Relaxed structures from a DFT study of these cases:
- solid Al(C2H7N)H3 (C2H7N has SMILES CNC); molecular crystal, 4 formula units per primitive cell
- gaseous Al(C2H7N)H3 (C2H7N has SMILES CNC); 4 formula units per primitive cell

They can include metastable forms, forms that only their symmetry keeps from distorting, and reference structures, such as a clean host or a free molecule. Many lattices were held, and may come from another functional.

The crystal (Al(C2H7N)H3), relaxed in rev-vdW-DF2 with the lattice free:
{"group": "P2_1/c", "cell": {"a": 8.467, "b": 5.928, "c": 10.972, "beta": 106.04}, "sites": [["Al", "4e", 0.3707, 0.5261, 0.5579], ["C", "4e", 0.1774, 0.1469, 0.6177], ["C", "4e", 0.1832, 0.0188, 0.2494], ["H", "4e", 0.0636, 0.2089, 0.5507], ["H", "4e", 0.0749, 0.5545, 0.681], ["H", "4e", 0.141, 0.1237, 0.3174], ["H", "4e", 0.1458, 0.0367, 0.6885], ["H", "4e", 0.2056, 0.5473, 0.4417], ["H", "4e", 0.249, 0.0489, 0.5664], ["H", "4e", 0.2624, 0.6172, 0.8009], ["H", "4e", 0.3797, 0.218, 0.246], ["H", "4e", 0.4358, 0.7341, 0.6539], ["H", "4e", 0.4953, 0.6745, 0.4483], ["N", "4e", 0.2754, 0.157, 0.1799]]}

A free molecule (1 Al, 2 C, 10 H and 1 N atoms), relaxed in rev-vdW-DF2:
14
pbc="F F F"
H 0.02 1.675 -1.555
H 1.155 0.287 -1.451
H 1.341 1.663 -0.33
H -1.908 0.167 -1.247
H -1.95 -0.911 0.195
H -0.813 -1.252 -1.137
H -0.718 1.059 0.69
H 1.817 0.338 2.022
H 1.489 -1.83 0.36
H -0.331 -1.343 2.365
C 0.612 1.046 -0.87
C -1.305 -0.453 -0.564
N -0.256 0.349 0.109
Al 0.847 -0.794 1.414
